Relaxed structures: Fm-3m Au(100) on R-3m AgScO2(01-12)

9 cells of Au(100) on 4 of AgScO2(01-12), with [01-1] along [4-1-3-1]; the film is strained by +4.8% and +3.8% in the plane and −7.7% along its normal. The learned potential PET-MAD placed the film on the substrate, for up to three pairs of terminations. DFT then relaxed up to 6 Å on each side of the interface, with the rest of the substrate held and the rest of the film rigid, and the same atoms of each slab alone.

The interface (Ag28Au54O56Sc28), relaxed in r2SCAN+rVV10:
166
Lattice="6.3988 6.4604 0 -6.3988 6.4604 0 0 0 43.2" pbc="T T F"
O -3.2 3.623 7.315
O -0.001 3.623 7.315
O 3.198 3.623 7.315
O -0.001 10.083 7.315
Ag -0.001 1.649 7.895
Sc -1.598 4.682 7.905
Sc 1.601 4.682 7.905
Ag -3.2 8.109 7.895
Ag -0.001 8.11 7.895
Ag 3.198 8.11 7.895
Sc -1.598 11.142 7.905
Sc 1.601 11.142 7.905
O -3.199 6.079 8.34
O 0 6.079 8.34
O 3.199 6.079 8.34
O 0 12.54 8.34
O -1.599 4.469 9.919
O 1.6 4.469 9.919
O -1.599 10.929 9.919
O 1.6 10.929 9.919
Sc -3.2 5.757 10.424
Sc 0 5.757 10.424
Sc 3.199 5.757 10.424
Sc 0 12.217 10.424
Ag -1.599 2.486 10.501
Ag 1.601 2.486 10.501
Ag -1.599 8.947 10.501
Ag 1.601 8.946 10.501
O -4.798 6.96 11.036
O -1.599 6.96 11.036
O 1.601 6.96 11.036
O 4.8 6.96 11.036
O -3.199 5.272 12.495
O 0 5.272 12.495
O 3.199 5.272 12.495
O 0 11.732 12.495
Ag -3.199 3.292 13.086
Ag 0 3.292 13.086
Ag 3.199 3.292 13.086
Sc -4.799 6.522 13.086
Sc -1.6 6.522 13.086
Sc 1.6 6.522 13.086
Sc 4.799 6.522 13.086
Ag 0 9.752 13.086
O 0 1.311 13.677
O -3.199 7.772 13.677
O 0 7.772 13.677
O 3.199 7.772 13.677
O -4.799 6.064 15.15
O -1.6 6.064 15.15
O 1.6 6.064 15.15
O 4.799 6.064 15.15
Sc 0 0.854 15.741
Ag -1.6 4.084 15.741
Ag 1.6 4.084 15.741
Sc -3.199 7.314 15.741
Sc 0 7.314 15.741
Sc 3.199 7.314 15.741
Ag -1.6 10.544 15.741
Ag 1.6 10.544 15.741
O -1.6 2.103 16.332
O 1.6 2.103 16.332
O -1.6 8.564 16.332
O 1.6 8.564 16.332
O 0 0.396 17.805
O -3.199 6.856 17.805
O 0 6.856 17.805
O 3.199 6.856 17.805
Sc -1.6 1.646 18.396
Sc 1.6 1.646 18.396
Ag -3.199 4.876 18.396
Ag 0 4.876 18.396
Ag 3.199 4.876 18.396
Sc -1.6 8.106 18.396
Sc 1.6 8.106 18.396
Ag 0 11.336 18.396
O 0 2.896 18.987
O -3.199 9.356 18.987
O 0 9.356 18.987
O 3.199 9.356 18.987
O -4.807 7.654 20.449
O -1.591 7.654 20.449
O 1.61 7.66 20.462
O 4.789 7.66 20.462
Sc -0.001 2.417 21.048
Ag -4.823 5.674 20.986
Ag -1.575 5.674 20.986
Ag 1.607 5.675 21.037
Ag 4.793 5.675 21.037
Sc 0.002 8.878 21.048
Sc -3.199 8.856 21.054
Sc 3.2 8.896 21.051
O -1.589 3.708 21.583
O 1.598 3.681 21.59
O -1.597 10.142 21.59
O 1.591 10.168 21.584
O -0.025 2.087 23.122
O -3.198 8.486 23.09
O 0.027 8.547 23.122
O 3.2 8.587 23.149
Sc 1.629 3.346 23.602
Sc -1.606 3.477 23.606
Ag 3.2 6.558 23.601
Sc -1.627 9.807 23.602
Sc 1.609 9.937 23.606
Ag -0.049 0.105 23.708
Ag 0.051 6.565 23.705
O 3.2 4.553 24.038
O -3.198 4.678 23.99
O 0.06 4.551 24.19
O -0.057 11.011 24.19
Ag -3.188 6.853 24.614
Au -3.189 4.592 26.344
Au 1.059 4.855 26.35
Au -3.189 9.077 26.339
Au -1.04 11.322 26.349
Au -1.084 2.548 26.438
Au 3.212 7.028 26.357
Au -5.413 7.073 26.355
Au -0.963 7.074 26.357
Au 1.11 9.006 26.439
Au -3.188 6.879 28.143
Au 1.097 2.7 28.239
Au -1.078 4.823 28.205
Au 3.211 4.792 28.164
Au -1.074 9.164 28.236
Au 1.099 11.283 28.204
Au 1.093 6.893 28.293
Au 5.329 6.896 28.294
Au 3.212 9.097 28.327
Au -1.032 2.645 30.149
Au -5.294 6.966 30.124
Au -1.082 6.968 30.123
Au -3.187 9.079 30.121
Au 1.055 9.105 30.148
Au -3.188 4.814 30.157
Au 1.078 4.781 30.161
Au 3.211 6.933 30.17
Au -1.055 11.242 30.161
Au 1.078 2.64 32.047
Au -1.055 4.794 32.047
Au 3.211 4.794 32.047
Au -3.188 6.947 32.047
Au 1.078 6.947 32.047
Au 5.344 6.947 32.047
Au -1.055 9.101 32.047
Au 3.211 9.101 32.047
Au 1.078 11.254 32.047
Au -1.056 2.638 33.971
Au -3.188 4.791 33.971
Au 1.077 4.791 33.971
Au -5.321 6.945 33.971
Au -1.056 6.945 33.971
Au 3.21 6.945 33.971
Au -3.188 9.098 33.971
Au 1.077 9.098 33.971
Au -1.056 11.252 33.971
Au 1.079 2.638 35.847
Au -1.054 4.792 35.847
Au 3.212 4.792 35.847
Au -3.187 6.945 35.847
Au 1.079 6.945 35.847
Au 5.345 6.945 35.847
Au -1.054 9.099 35.847
Au 3.212 9.099 35.847
Au 1.079 11.252 35.847

The strained slab of Fm-3m Au(100) alone (Au54), relaxed in r2SCAN+rVV10:
54
Lattice="6.3988 6.4604 0 -6.3988 6.4604 0 0 0 23.04" pbc="T T F"
Au -1.051 2.654 6.836
Au -3.184 4.808 6.836
Au 1.082 4.808 6.836
Au -5.317 6.961 6.836
Au -1.051 6.961 6.836
Au 3.215 6.961 6.836
Au -3.184 9.115 6.836
Au 1.082 9.115 6.836
Au -1.051 11.268 6.836
Au 1.082 2.655 8.674
Au -1.051 4.808 8.674
Au 3.215 4.808 8.674
Au -3.184 6.961 8.674
Au 1.082 6.961 8.674
Au 5.348 6.962 8.674
Au -1.051 9.115 8.674
Au 3.215 9.115 8.674
Au 1.082 11.268 8.674
Au -1.051 2.655 10.579
Au -3.184 4.808 10.579
Au 1.082 4.808 10.579
Au -5.317 6.962 10.579
Au -1.051 6.962 10.579
Au 3.215 6.962 10.579
Au -3.184 9.115 10.579
Au 1.082 9.115 10.579
Au -1.051 11.269 10.579
Au 1.082 2.655 12.478
Au -1.051 4.808 12.478
Au 3.215 4.808 12.478
Au -3.184 6.962 12.478
Au 1.082 6.962 12.478
Au 5.348 6.962 12.478
Au -1.051 9.115 12.478
Au 3.215 9.115 12.478
Au 1.082 11.269 12.478
Au -1.052 2.652 14.402
Au -3.185 4.806 14.402
Au 1.081 4.806 14.402
Au -5.318 6.959 14.402
Au -1.052 6.959 14.402
Au 3.214 6.959 14.402
Au -3.185 9.113 14.402
Au 1.081 9.113 14.402
Au -1.052 11.266 14.402
Au 1.083 2.653 16.278
Au -1.05 4.806 16.278
Au 3.216 4.806 16.278
Au -3.183 6.96 16.278
Au 1.083 6.96 16.278
Au 5.349 6.96 16.278
Au -1.05 9.113 16.278
Au 3.216 9.113 16.278
Au 1.083 11.267 16.278
